Relaxed structures from a DFT study of AlMe3 adsorbed on TiN(111), with a full layer of O in the places of the next N, and H on one O in three

They can include metastable forms and reference structures, such as a clean host or a free molecule. Learned potentials proposed many of the starting structures, and made any amorphous part.

A slab (AlC3H13N36O24Ti48), relaxed in r2SCAN+rVV10 with the first 48 atoms held:
125
Lattice="10.3475 0 0 -5.1737 8.9612 0 0 0 31" pbc="T T F"
O 1.725 0 5
O 6.898 0 5
O -0.862 1.494 5
O 4.311 1.494 5
O 1.725 2.987 5
O 6.898 2.987 5
O -0.862 4.481 5
O 4.311 4.481 5
O -3.449 5.974 5
O 1.725 5.974 5
O -0.862 7.468 5
O 4.311 7.468 5
Ti 3.449 0 5.95
Ti 8.623 0 5.95
Ti 0.862 1.494 5.95
Ti 6.036 1.494 5.95
Ti -1.725 2.987 5.95
Ti 3.449 2.987 5.95
Ti 0.862 4.481 5.95
Ti 6.036 4.481 5.95
Ti -1.725 5.974 5.95
Ti 3.449 5.974 5.95
Ti -4.311 7.468 5.95
Ti 0.862 7.468 5.95
N 0 0 7.17
N 5.174 0 7.17
N 2.587 1.494 7.17
N 7.761 1.494 7.17
N 0 2.987 7.17
N 5.174 2.987 7.17
N -2.587 4.481 7.17
N 2.587 4.481 7.17
N 0 5.974 7.17
N 5.174 5.974 7.17
N -2.587 7.468 7.17
N 2.587 7.468 7.17
Ti 1.725 0 8.389
Ti 6.898 0 8.389
Ti -0.862 1.494 8.389
Ti 4.311 1.494 8.389
Ti 1.725 2.987 8.389
Ti 6.898 2.987 8.389
Ti -0.862 4.481 8.389
Ti 4.311 4.481 8.389
Ti -3.449 5.974 8.389
Ti 1.725 5.974 8.389
Ti -0.862 7.468 8.389
Ti 4.311 7.468 8.389
N 0.862 1.498 9.616
N 6.036 1.498 9.615
N -1.719 2.988 9.616
N 3.453 2.986 9.616
N 0.859 4.479 9.613
N 6.033 4.476 9.614
N -1.727 5.979 9.616
N 3.446 5.976 9.617
N -4.308 7.467 9.615
N 0.866 7.47 9.616
N -1.727 8.96 9.614
N 3.45 8.957 9.615
Ti 0.007 0.001 10.842
Ti 5.169 0.003 10.841
Ti 2.586 1.493 10.835
Ti 7.76 1.49 10.835
Ti -2.587 4.48 10.833
Ti 2.586 4.473 10.84
Ti 0 5.974 10.837
Ti 5.172 5.974 10.835
Ti 0.006 2.987 10.861
Ti 5.171 2.986 10.86
Ti -2.587 7.477 10.863
Ti 2.589 7.47 10.853
N -0.862 1.501 12.064
N 4.315 1.501 12.069
N 1.714 2.987 12.07
N 6.887 2.987 12.069
N -0.856 4.471 12.069
N 4.319 4.474 12.065
N -3.446 5.982 12.068
N 1.729 5.983 12.069
N -0.872 7.465 12.065
N 4.298 7.468 12.071
N -3.443 8.952 12.07
N 1.732 8.95 12.071
Ti 3.489 0.047 13.236
Ti 0.884 1.434 13.231
Ti 3.389 3.001 13.233
Ti 8.672 0.069 13.263
Ti 6.078 1.429 13.257
Ti 8.548 2.99 13.258
Ti 6.075 4.548 13.266
Ti 0.9 4.55 13.263
Ti -1.687 5.909 13.258
Ti 3.484 5.9 13.255
Ti 0.779 7.478 13.257
Ti 5.958 7.466 13.256
O 5.171 0.004 14.267
O 7.762 1.489 14.264
O -0.005 2.989 14.347
O 5.178 2.985 14.347
O 2.581 4.475 14.268
O 7.758 4.478 14.259
O 0 5.974 14.263
O 5.169 5.97 14.264
O -2.591 7.46 14.347
O -5.17 8.956 14.268
O 2.587 1.492 14.409
O 2.585 7.465 14.384
H 0.084 2.906 15.315
H 5.061 2.942 15.316
H 2.582 7.458 15.347
H -2.569 7.574 15.317
Al 2.587 1.493 16.324
H -0.054 1.691 16.713
H 4.079 3.682 16.712
H -1.439 8.068 16.709
H 5.096 2.221 16.928
H 0.703 3.303 16.925
H -3.214 7.919 16.925
C 0.861 2.218 17.011
C 4.077 2.626 17.011
C -2.352 8.597 17.011
H 0.921 2.056 18.095
H 3.904 2.655 18.095
H -2.24 8.729 18.095

A slab (AlC3H13N36O24Ti48), relaxed in r2SCAN+rVV10 with the first 48 atoms held:
125
Lattice="10.3475 0 0 -5.1737 8.9612 0 0 0 31" pbc="T T F"
O 1.725 0 5
O 6.898 0 5
O -0.862 1.494 5
O 4.311 1.494 5
O 1.725 2.987 5
O 6.898 2.987 5
O -0.862 4.481 5
O 4.311 4.481 5
O -3.449 5.974 5
O 1.725 5.974 5
O -0.862 7.468 5
O 4.311 7.468 5
Ti 3.449 0 5.95
Ti 8.623 0 5.95
Ti 0.862 1.494 5.95
Ti 6.036 1.494 5.95
Ti -1.725 2.987 5.95
Ti 3.449 2.987 5.95
Ti 0.862 4.481 5.95
Ti 6.036 4.481 5.95
Ti -1.725 5.974 5.95
Ti 3.449 5.974 5.95
Ti -4.311 7.468 5.95
Ti 0.862 7.468 5.95
N 0 0 7.17
N 5.174 0 7.17
N 2.587 1.494 7.17
N 7.761 1.494 7.17
N 0 2.987 7.17
N 5.174 2.987 7.17
N -2.587 4.481 7.17
N 2.587 4.481 7.17
N 0 5.974 7.17
N 5.174 5.974 7.17
N -2.587 7.468 7.17
N 2.587 7.468 7.17
Ti 1.725 0 8.389
Ti 6.898 0 8.389
Ti -0.862 1.494 8.389
Ti 4.311 1.494 8.389
Ti 1.725 2.987 8.389
Ti 6.898 2.987 8.389
Ti -0.862 4.481 8.389
Ti 4.311 4.481 8.389
Ti -3.449 5.974 8.389
Ti 1.725 5.974 8.389
Ti -0.862 7.468 8.389
Ti 4.311 7.468 8.389
N 0.859 1.496 9.617
N 6.034 1.499 9.616
N -1.721 2.99 9.616
N 3.453 2.986 9.615
N 0.863 4.476 9.615
N 6.033 4.479 9.614
N -1.725 5.978 9.615
N 3.449 5.978 9.616
N -4.308 7.467 9.616
N 0.868 7.468 9.615
N -1.728 8.957 9.614
N 3.446 8.959 9.613
Ti 5.173 -0.001 10.832
Ti 2.585 1.494 10.835
Ti 7.761 1.494 10.836
Ti 2.593 4.482 10.842
Ti 7.756 4.483 10.841
Ti -0.001 5.971 10.835
Ti 5.173 5.974 10.835
Ti 5.173 8.954 10.84
Ti 0.002 2.99 10.853
Ti 5.174 2.996 10.863
Ti -2.59 7.467 10.86
Ti 2.593 7.467 10.86
N -0.858 1.503 12.069
N 4.315 1.501 12.067
N 1.711 2.987 12.071
N 6.889 2.984 12.065
N -0.855 4.469 12.071
N 4.317 4.472 12.07
N -3.446 5.981 12.069
N 1.725 5.982 12.064
N -0.874 7.468 12.068
N 4.301 7.467 12.07
N -3.442 8.954 12.065
N 1.73 8.952 12.068
Ti 6.076 4.528 13.237
Ti 3.471 5.915 13.232
Ti 5.975 7.482 13.234
Ti 3.488 0.067 13.265
Ti 8.66 0.069 13.262
Ti 0.897 1.419 13.255
Ti 6.074 1.429 13.257
Ti 3.372 2.985 13.255
Ti 8.539 2.997 13.257
Ti 0.911 4.55 13.264
Ti -1.683 5.909 13.255
Ti 0.787 7.47 13.258
O 2.582 1.49 14.264
O 7.76 1.493 14.263
O 5.17 2.979 14.345
O -2.59 4.485 14.268
O 2.59 4.476 14.268
O 0 5.97 14.263
O -2.583 7.466 14.346
O 2.581 7.469 14.345
O -0.002 8.959 14.259
O 5.168 8.956 14.268
O -0.002 2.985 14.383
O 5.173 5.973 14.411
H -0.005 2.978 15.347
H 5.181 3.089 15.315
H -2.69 7.417 15.315
H 2.672 7.398 15.314
Al 5.171 5.974 16.327
H 6.191 3.538 16.765
H 2.552 6.306 16.767
H -3.58 8.077 16.766
H 4.401 3.47 16.876
H -2.622 6.563 16.881
H 3.385 7.892 16.879
C 5.286 4.107 17.016
C 3.497 6.807 17.017
C -3.618 7.008 17.017
H 5.346 4.229 18.106
H 3.575 6.693 18.106
H -3.757 7 18.106

A slab (AlC3H13N36O24Ti48), relaxed in rev-vdW-DF2 with the first 48 atoms held:
125
Lattice="10.362 0 0 -5.181 8.9737 0 0 0 31.0434" pbc="T T F"
O 1.727 0 5.007
O 6.908 0 5.007
O -0.863 1.496 5.007
O 4.317 1.496 5.007
O 1.727 2.991 5.007
O 6.908 2.991 5.007
O -0.863 4.487 5.007
O 4.317 4.487 5.007
O -3.454 5.982 5.007
O 1.727 5.982 5.007
O -0.863 7.479 5.007
O 4.317 7.479 5.007
Ti 3.454 0 5.958
Ti 8.635 0 5.958
Ti 0.863 1.496 5.958
Ti 6.045 1.496 5.958
Ti -1.727 2.991 5.958
Ti 3.454 2.991 5.958
Ti 0.863 4.487 5.958
Ti 6.045 4.487 5.958
Ti -1.727 5.982 5.958
Ti 3.454 5.982 5.958
Ti -4.317 7.479 5.958
Ti 0.863 7.479 5.958
N 0 0 7.18
N 5.181 0 7.18
N 2.591 1.496 7.18
N 7.772 1.496 7.18
N 0 2.991 7.18
N 5.181 2.991 7.18
N -2.591 4.487 7.18
N 2.591 4.487 7.18
N 0 5.982 7.18
N 5.181 5.982 7.18
N -2.591 7.479 7.18
N 2.591 7.479 7.18
Ti 1.727 0 8.401
Ti 6.908 0 8.401
Ti -0.863 1.496 8.401
Ti 4.317 1.496 8.401
Ti 1.727 2.991 8.401
Ti 6.908 2.991 8.401
Ti -0.863 4.487 8.401
Ti 4.317 4.487 8.401
Ti -3.454 5.982 8.401
Ti 1.727 5.982 8.401
Ti -0.863 7.479 8.401
Ti 4.317 7.479 8.401
N 0.864 1.5 9.63
N 6.044 1.5 9.628
N -1.722 2.992 9.629
N 3.457 2.991 9.63
N 0.861 4.485 9.627
N 6.042 4.483 9.628
N -1.729 5.988 9.629
N 3.451 5.985 9.63
N -4.314 7.477 9.628
N 0.867 7.481 9.629
N -1.729 8.972 9.627
N 3.454 8.97 9.628
Ti -2.59 4.487 10.848
Ti 5.18 5.984 10.85
Ti 0.007 0.001 10.856
Ti 5.177 0.004 10.855
Ti 2.59 1.496 10.851
Ti 7.771 1.493 10.851
Ti 0.005 2.992 10.875
Ti 5.179 2.991 10.875
Ti 2.589 4.481 10.855
Ti 0.001 5.983 10.851
Ti -2.59 7.486 10.877
Ti 2.592 7.481 10.867
N -0.862 1.504 12.079
N 4.322 1.504 12.082
N 1.716 2.992 12.084
N 6.897 2.992 12.084
N -0.858 4.478 12.084
N 4.325 4.48 12.079
N -3.45 5.99 12.083
N 1.732 5.992 12.084
N -0.873 7.476 12.08
N 4.305 7.478 12.085
N -3.448 8.965 12.084
N 1.735 8.963 12.085
Ti 0.887 1.437 13.249
Ti 3.493 0.049 13.254
Ti 8.684 0.069 13.279
Ti 6.085 1.432 13.273
Ti 3.393 3.003 13.251
Ti 8.561 2.994 13.275
Ti 0.901 4.555 13.279
Ti 6.083 4.553 13.282
Ti -1.69 5.919 13.275
Ti 3.489 5.909 13.272
Ti 0.781 7.488 13.273
Ti 5.968 7.477 13.273
O 5.179 0.004 14.293
O 7.773 1.491 14.29
O 2.585 4.482 14.293
O 7.77 4.484 14.287
O 0 5.983 14.29
O 5.176 5.978 14.291
O -5.177 8.969 14.293
O 2.59 1.494 14.436
O -0.003 2.993 14.372
O 5.184 2.989 14.373
O -2.594 7.473 14.373
O 2.589 7.476 14.409
H 0.083 2.91 15.352
H 5.069 2.949 15.353
H 2.587 7.47 15.383
H -2.57 7.584 15.353
Al 2.59 1.495 16.378
H -0.069 1.624 16.736
H 4.033 3.733 16.737
H -1.374 8.101 16.734
H 5.096 2.291 16.981
H 0.648 3.267 16.978
H -3.155 7.902 16.978
C 0.833 2.177 17.057
C 4.059 2.676 17.058
C -2.302 8.606 17.057
H 0.883 2.007 18.148
H 3.885 2.716 18.149
H -2.179 8.733 18.148

A slab (AlC3H13N36O24Ti48), relaxed in vdW-DF2 with the first 48 atoms held:
125
Lattice="10.6041 0 0 -5.3021 9.1834 0 0 0 31.7688" pbc="T T F"
O 1.768 0 5.124
O 7.069 0 5.124
O -0.883 1.531 5.124
O 4.418 1.531 5.124
O 1.768 3.061 5.124
O 7.069 3.061 5.124
O -0.883 4.592 5.124
O 4.418 4.592 5.124
O -3.535 6.122 5.124
O 1.768 6.122 5.124
O -0.883 7.653 5.124
O 4.418 7.653 5.124
Ti 3.534 0 6.098
Ti 8.837 0 6.098
Ti 0.883 1.531 6.098
Ti 6.186 1.531 6.098
Ti -1.768 3.061 6.098
Ti 3.534 3.061 6.098
Ti 0.883 4.592 6.098
Ti 6.186 4.592 6.098
Ti -1.768 6.122 6.098
Ti 3.534 6.122 6.098
Ti -4.418 7.653 6.098
Ti 0.883 7.653 6.098
N 0 0 7.348
N 5.302 0 7.348
N 2.651 1.531 7.348
N 7.953 1.531 7.348
N 0 3.061 7.348
N 5.302 3.061 7.348
N -2.651 4.592 7.348
N 2.651 4.592 7.348
N 0 6.122 7.348
N 5.302 6.122 7.348
N -2.651 7.653 7.348
N 2.651 7.653 7.348
Ti 1.768 0 8.597
Ti 7.069 0 8.597
Ti -0.883 1.531 8.597
Ti 4.418 1.531 8.597
Ti 1.768 3.061 8.597
Ti 7.069 3.061 8.597
Ti -0.883 4.592 8.597
Ti 4.418 4.592 8.597
Ti -3.535 6.122 8.597
Ti 1.768 6.122 8.597
Ti -0.883 7.653 8.597
Ti 4.418 7.653 8.597
N 0.884 1.535 9.854
N 6.185 1.535 9.852
N -1.761 3.061 9.851
N 3.538 3.06 9.854
N 0.881 4.588 9.85
N 6.181 4.586 9.85
N -1.769 6.129 9.852
N 3.531 6.125 9.854
N -4.414 7.653 9.851
N 0.888 7.657 9.853
N -1.771 9.182 9.852
N 3.535 9.179 9.852
Ti 0.009 0.001 11.104
Ti 5.296 0.005 11.103
Ti 2.65 1.53 11.098
Ti 7.95 1.527 11.091
Ti 0.007 3.061 11.137
Ti 5.298 3.061 11.137
Ti -2.651 4.591 11.087
Ti 2.649 4.582 11.103
Ti 0.002 6.121 11.092
Ti 5.301 6.125 11.09
Ti -2.65 7.664 11.139
Ti 2.653 7.656 11.126
N -0.882 1.536 12.361
N 4.418 1.538 12.37
N 1.759 3.059 12.371
N 7.059 3.06 12.36
N -0.878 4.584 12.36
N 4.423 4.586 12.361
N -3.532 6.13 12.359
N 1.771 6.13 12.365
N -0.891 7.652 12.361
N 4.407 7.652 12.366
N -3.528 9.179 12.371
N 1.775 9.174 12.367
Ti 3.575 0.065 13.575
Ti 8.893 0.083 13.594
Ti 0.921 1.464 13.569
Ti 6.235 1.454 13.585
Ti 3.46 3.066 13.571
Ti 8.749 3.066 13.579
Ti 0.929 4.675 13.593
Ti 6.233 4.67 13.587
Ti -1.724 6.046 13.578
Ti 3.577 6.036 13.585
Ti 0.786 7.665 13.586
Ti 6.094 7.651 13.585
O 5.305 0.006 14.601
O 7.956 1.529 14.596
O 2.642 4.591 14.601
O 7.951 4.59 14.591
O -0.002 6.123 14.596
O 5.299 6.116 14.597
O 5.304 9.174 14.601
O -0.014 3.071 14.683
O 5.318 3.065 14.684
O -2.656 7.634 14.683
O 2.65 7.651 14.721
O 2.651 1.529 14.775
H 0.015 3.023 15.659
H 5.262 3.057 15.66
H 2.647 7.645 15.692
H -2.634 7.68 15.66
Al 2.65 1.529 16.781
H -0.012 1.554 17.039
H 4.003 3.823 17.041
H -1.343 8.394 17.038
H 5.105 2.442 17.34
H 0.633 3.199 17.339
H -3.09 8.131 17.338
C 0.842 2.121 17.427
C 4.067 2.799 17.428
C -2.261 8.851 17.427
H 0.84 1.939 18.511
H 3.91 2.891 18.511
H -2.102 8.939 18.511
